Relaxed structures: Fm-3m CrN(100) on Fdd2 Sr3P4(110)

4 cells of CrN(100) on 1 of Sr3P4(110), with [011] along [001]; the film is strained by −2.2% and −2.6% in the plane and +2.6% along its normal. The learned potential PET-MAD placed the film on the substrate, for up to three pairs of terminations. DFT then relaxed up to 6 Å on each side of the interface, with the rest of the substrate held and the rest of the film rigid, and the same atoms of each slab alone.

The interface (88 Cr, 88 N, 32 P and 24 Sr atoms), relaxed in r2SCAN+rVV10:
232
Lattice="5.837 0 0 0 11.2349 0 0 0 60.48" pbc="T T F"
P 1.218 2.711 7.67
Sr 0.048 0.093 8.448
Sr 1.423 5.525 8.483
P 1.481 8.572 9.222
P 5.675 3.039 9.342
P 2.832 10.353 9.256
Sr 2.848 2.288 10.171
Sr 4.361 8.088 10.429
P 2.929 5.511 11.034
P 1.447 7.202 11.075
P 5.812 1.627 11.18
Sr 0.012 4.585 12.069
Sr 1.481 10.211 12.082
P 1.431 1.933 12.855
P 4.322 9.467 13.136
Sr 4.386 1.211 13.849
Sr 2.927 6.787 13.9
P 5.782 5.913 14.833
P 2.909 9.78 14.828
P 4.368 4.193 14.853
Sr 1.438 3.446 15.729
Sr 5.815 9.064 15.729
P 5.782 0.98 16.626
P 4.368 2.7 16.606
P 2.909 8.348 16.631
Sr 2.927 0.106 17.56
Sr 4.386 5.682 17.61
P 4.322 8.661 18.323
P 1.404 4.935 18.647
Sr 0.008 2.255 19.411
Sr 1.467 7.914 19.361
P 2.863 1.381 20.345
P 5.828 5.248 20.339
P 1.45 10.896 20.364
Sr 2.897 4.532 21.241
Sr 4.356 10.149 21.241
P 5.828 3.816 22.143
P 2.863 7.682 22.137
P 1.45 9.403 22.118
Sr 1.467 1.15 23.121
Sr 0.008 6.809 23.071
P 1.415 4.133 23.833
P 4.305 0.415 24.132
Sr 4.405 3.368 24.924
Sr 2.926 8.97 24.938
P 2.856 0.738 25.83
P 4.358 6.351 25.888
P 5.83 8.05 25.942
Sr 1.421 5.498 26.621
Sr 5.763 0.059 26.745
P 2.718 10.545 27.606
P 4.332 4.968 27.724
P 5.726 3.241 27.836
Sr 2.843 2.321 28.598
Sr 4.436 7.962 28.609
P 4.239 10.848 29.205
N 2.316 2.361 31.216
N 2.32 7.988 31.232
N 5.197 7.985 31.193
Cr 3.769 0.872 31.314
Cr 0.81 3.757 31.309
N 2.286 5.177 31.31
Cr 3.753 9.492 31.279
Cr 0.827 0.97 31.4
N 5.191 2.362 31.362
Cr 3.771 3.788 31.416
N 5.217 5.177 31.353
Cr 3.739 6.518 31.424
Cr 0.844 6.571 31.37
Cr 0.851 9.368 31.402
N 2.25 10.793 31.43
N 5.261 10.794 31.479
N 0.84 1.097 33.386
N 3.746 1.081 33.427
Cr 2.296 2.472 33.368
Cr 5.204 2.462 33.396
N 0.837 3.89 33.352
N 3.747 3.898 33.386
Cr 2.284 5.274 33.395
Cr 5.219 5.272 33.408
N 0.832 6.709 33.358
N 3.756 6.709 33.38
Cr 2.304 8.093 33.388
Cr 5.205 8.098 33.38
N 0.836 9.496 33.394
N 3.751 9.493 33.411
Cr 2.297 10.898 33.424
Cr 5.205 10.892 33.445
Cr 0.833 1.186 35.512
Cr 3.751 1.193 35.487
N 2.289 2.595 35.474
N 5.213 2.594 35.506
Cr 0.833 3.99 35.49
Cr 3.75 3.989 35.503
N 2.291 5.4 35.485
N 5.211 5.399 35.497
Cr 0.833 6.802 35.502
Cr 3.751 6.797 35.504
N 2.292 8.205 35.479
N 5.211 8.205 35.471
Cr 0.833 9.614 35.498
Cr 3.751 9.622 35.481
N 2.288 11.016 35.526
N 5.214 11.017 35.533
N 0.832 1.303 37.566
N 3.751 1.303 37.566
Cr 2.291 2.707 37.566
Cr 5.21 2.707 37.566
N 0.832 4.111 37.566
N 3.751 4.111 37.566
Cr 2.291 5.516 37.566
Cr 5.21 5.516 37.566
N 0.832 6.92 37.566
N 3.751 6.92 37.566
Cr 2.291 8.324 37.566
Cr 5.21 8.324 37.566
N 0.832 9.729 37.566
N 3.751 9.729 37.566
Cr 2.291 11.133 37.566
Cr 5.21 11.133 37.566
N 2.291 0 39.693
N 5.21 0 39.693
Cr 0.832 1.404 39.693
Cr 3.751 1.404 39.693
N 2.291 2.809 39.693
N 5.21 2.809 39.693
Cr 0.832 4.213 39.693
Cr 3.751 4.213 39.693
N 2.291 5.617 39.693
N 5.21 5.617 39.693
Cr 0.832 7.022 39.693
Cr 3.751 7.022 39.693
N 2.291 8.426 39.693
N 5.21 8.426 39.693
Cr 0.832 9.831 39.693
Cr 3.751 9.831 39.693
Cr 2.291 0.102 41.82
Cr 5.21 0.102 41.82
N 0.832 1.506 41.82
N 3.751 1.506 41.82
Cr 2.291 2.91 41.82
Cr 5.21 2.91 41.82
N 0.832 4.315 41.82
N 3.751 4.315 41.82
Cr 2.291 5.719 41.82
Cr 5.21 5.719 41.82
N 0.832 7.123 41.82
N 3.751 7.123 41.82
Cr 2.291 8.528 41.82
Cr 5.21 8.528 41.82
N 0.832 9.932 41.82
N 3.751 9.932 41.82
N 2.291 0.203 43.947
N 5.21 0.203 43.947
Cr 0.832 1.608 43.947
Cr 3.751 1.608 43.947
N 2.291 3.012 43.947
N 5.21 3.012 43.947
Cr 0.832 4.417 43.947
Cr 3.751 4.417 43.947
N 2.291 5.821 43.947
N 5.21 5.821 43.947
Cr 0.832 7.225 43.947
Cr 3.751 7.225 43.947
N 2.291 8.63 43.947
N 5.21 8.63 43.947
Cr 0.832 10.034 43.947
Cr 3.751 10.034 43.947
Cr 2.291 0.305 46.074
Cr 5.21 0.305 46.074
N 0.832 1.71 46.074
N 3.751 1.71 46.074
Cr 2.291 3.114 46.074
Cr 5.21 3.114 46.074
N 0.832 4.518 46.074
N 3.751 4.518 46.074
Cr 2.291 5.923 46.074
Cr 5.21 5.923 46.074
N 0.832 7.327 46.074
N 3.751 7.327 46.074
Cr 2.291 8.731 46.074
Cr 5.21 8.731 46.074
N 0.832 10.136 46.074
N 3.751 10.136 46.074
N 2.291 0.407 48.201
N 5.21 0.407 48.201
Cr 0.832 1.811 48.201
Cr 3.751 1.811 48.201
N 2.291 3.215 48.201
N 5.21 3.215 48.201
Cr 0.832 4.62 48.201
Cr 3.751 4.62 48.201
N 2.291 6.024 48.201
N 5.21 6.024 48.201
Cr 0.832 7.429 48.201
Cr 3.751 7.429 48.201
N 2.291 8.833 48.201
N 5.21 8.833 48.201
Cr 0.832 10.237 48.201
Cr 3.751 10.237 48.201
Cr 2.291 0.508 50.328
Cr 5.21 0.508 50.328
N 0.832 1.913 50.328
N 3.751 1.913 50.328
Cr 2.291 3.317 50.328
Cr 5.21 3.317 50.328
N 0.832 4.722 50.328
N 3.751 4.722 50.328
Cr 2.291 6.126 50.328
Cr 5.21 6.126 50.328
N 0.832 7.53 50.328
N 3.751 7.53 50.328
Cr 2.291 8.935 50.328
Cr 5.21 8.935 50.328
N 0.832 10.339 50.328
N 3.751 10.339 50.328
N 2.291 0.61 52.456
N 5.21 0.61 52.456
Cr 0.832 2.015 52.456
Cr 3.751 2.015 52.456
N 2.291 3.419 52.456
N 5.21 3.419 52.456
Cr 0.832 4.823 52.456
Cr 3.751 4.823 52.456
N 2.291 6.228 52.456
N 5.21 6.228 52.456
Cr 0.832 7.632 52.456
Cr 3.751 7.632 52.456
N 2.291 9.036 52.456
N 5.21 9.036 52.456
Cr 0.832 10.441 52.456
Cr 3.751 10.441 52.456

The strained slab of Fm-3m CrN(100) alone (88 Cr and 88 N atoms), relaxed in r2SCAN+rVV10:
176
Lattice="5.837 0 0 0 11.2349 0 0 0 34.56" pbc="T T F"
Cr 0.816 0.976 6.845
Cr 3.734 0.976 6.845
N 2.275 2.395 6.787
N 5.193 2.395 6.787
Cr 0.816 3.785 6.845
Cr 3.734 3.785 6.845
N 2.275 5.204 6.787
N 5.193 5.204 6.787
Cr 0.816 6.593 6.845
Cr 3.734 6.593 6.845
N 2.275 8.013 6.787
N 5.193 8.013 6.787
Cr 0.816 9.402 6.845
Cr 3.734 9.402 6.845
N 2.275 10.822 6.787
N 5.193 10.822 6.787
N 0.815 1.112 8.835
N 3.734 1.112 8.835
N 0.815 3.921 8.835
N 3.734 3.921 8.835
N 0.815 6.73 8.835
N 3.734 6.73 8.835
N 0.815 9.539 8.835
N 3.734 9.539 8.835
Cr 2.275 2.498 8.86
Cr 5.193 2.498 8.86
Cr 2.275 5.306 8.86
Cr 5.193 5.306 8.86
Cr 2.275 8.115 8.86
Cr 5.193 8.115 8.86
Cr 2.275 10.924 8.86
Cr 5.193 10.924 8.86
N 2.274 2.608 10.95
N 5.193 2.608 10.95
N 2.274 5.416 10.95
N 5.193 5.416 10.95
N 2.274 8.225 10.95
N 5.193 8.225 10.95
N 2.274 11.034 10.95
N 5.193 11.034 10.95
Cr 0.815 1.2 10.954
Cr 3.733 1.2 10.954
Cr 0.815 4.008 10.954
Cr 3.733 4.008 10.954
Cr 0.815 6.817 10.954
Cr 3.733 6.817 10.954
Cr 0.815 9.626 10.954
Cr 3.733 9.626 10.954
N 0.814 1.309 13.026
N 3.733 1.309 13.026
Cr 2.274 2.713 13.026
Cr 5.192 2.713 13.026
N 0.814 4.118 13.026
N 3.733 4.118 13.026
Cr 2.274 5.522 13.026
Cr 5.192 5.522 13.026
N 0.814 6.926 13.026
N 3.733 6.926 13.026
Cr 2.274 8.331 13.026
Cr 5.192 8.331 13.026
N 0.814 9.735 13.026
N 3.733 9.735 13.026
Cr 2.274 11.14 13.026
Cr 5.192 11.14 13.026
N 2.274 0.007 15.153
N 5.192 0.007 15.153
Cr 0.814 1.411 15.153
Cr 3.733 1.411 15.153
N 2.274 2.815 15.153
N 5.192 2.815 15.153
Cr 0.814 4.22 15.153
Cr 3.733 4.22 15.153
N 2.274 5.624 15.153
N 5.192 5.624 15.153
Cr 0.814 7.028 15.153
Cr 3.733 7.028 15.153
N 2.274 8.433 15.153
N 5.192 8.433 15.153
Cr 0.814 9.837 15.153
Cr 3.733 9.837 15.153
Cr 2.274 0.108 17.28
Cr 5.192 0.108 17.28
N 0.814 1.512 17.28
N 3.733 1.512 17.28
Cr 2.274 2.917 17.28
Cr 5.192 2.917 17.28
N 0.814 4.321 17.28
N 3.733 4.321 17.28
Cr 2.274 5.726 17.28
Cr 5.192 5.726 17.28
N 0.814 7.13 17.28
N 3.733 7.13 17.28
Cr 2.274 8.534 17.28
Cr 5.192 8.534 17.28
N 0.814 9.939 17.28
N 3.733 9.939 17.28
N 2.274 0.21 19.407
N 5.192 0.21 19.407
Cr 0.814 1.614 19.407
Cr 3.733 1.614 19.407
N 2.274 3.019 19.407
N 5.192 3.019 19.407
Cr 0.814 4.423 19.407
Cr 3.733 4.423 19.407
N 2.274 5.827 19.407
N 5.192 5.827 19.407
Cr 0.814 7.232 19.407
Cr 3.733 7.232 19.407
N 2.274 8.636 19.407
N 5.192 8.636 19.407
Cr 0.814 10.04 19.407
Cr 3.733 10.04 19.407
Cr 2.274 0.312 21.534
Cr 5.192 0.312 21.534
N 0.814 1.716 21.534
N 3.733 1.716 21.534
Cr 2.274 3.12 21.534
Cr 5.192 3.12 21.534
N 0.814 4.525 21.534
N 3.733 4.525 21.534
Cr 2.274 5.929 21.534
Cr 5.192 5.929 21.534
N 0.814 7.333 21.534
N 3.733 7.333 21.534
Cr 2.274 8.738 21.534
Cr 5.192 8.738 21.534
N 0.814 10.142 21.534
N 3.733 10.142 21.534
N 2.274 0.413 23.661
N 5.192 0.413 23.661
Cr 0.814 1.818 23.661
Cr 3.733 1.818 23.661
N 2.274 3.222 23.661
N 5.192 3.222 23.661
Cr 0.814 4.626 23.661
Cr 3.733 4.626 23.661
N 2.274 6.031 23.661
N 5.192 6.031 23.661
Cr 0.814 7.435 23.661
Cr 3.733 7.435 23.661
N 2.274 8.839 23.661
N 5.192 8.839 23.661
Cr 0.814 10.244 23.661
Cr 3.733 10.244 23.661
Cr 2.274 0.515 25.788
Cr 5.192 0.515 25.788
N 0.814 1.919 25.788
N 3.733 1.919 25.788
Cr 2.274 3.324 25.788
Cr 5.192 3.324 25.788
N 0.814 4.728 25.788
N 3.733 4.728 25.788
Cr 2.274 6.133 25.788
Cr 5.192 6.133 25.788
N 0.814 7.537 25.788
N 3.733 7.537 25.788
Cr 2.274 8.941 25.788
Cr 5.192 8.941 25.788
N 0.814 10.345 25.788
N 3.733 10.345 25.788
N 2.274 0.617 27.916
N 5.192 0.617 27.916
Cr 0.814 2.021 27.916
Cr 3.733 2.021 27.916
N 2.274 3.425 27.916
N 5.192 3.425 27.916
Cr 0.814 4.83 27.916
Cr 3.733 4.83 27.916
N 2.274 6.234 27.916
N 5.192 6.234 27.916
Cr 0.814 7.638 27.916
Cr 3.733 7.638 27.916
N 2.274 9.043 27.916
N 5.192 9.043 27.916
Cr 0.814 10.447 27.916
Cr 3.733 10.447 27.916
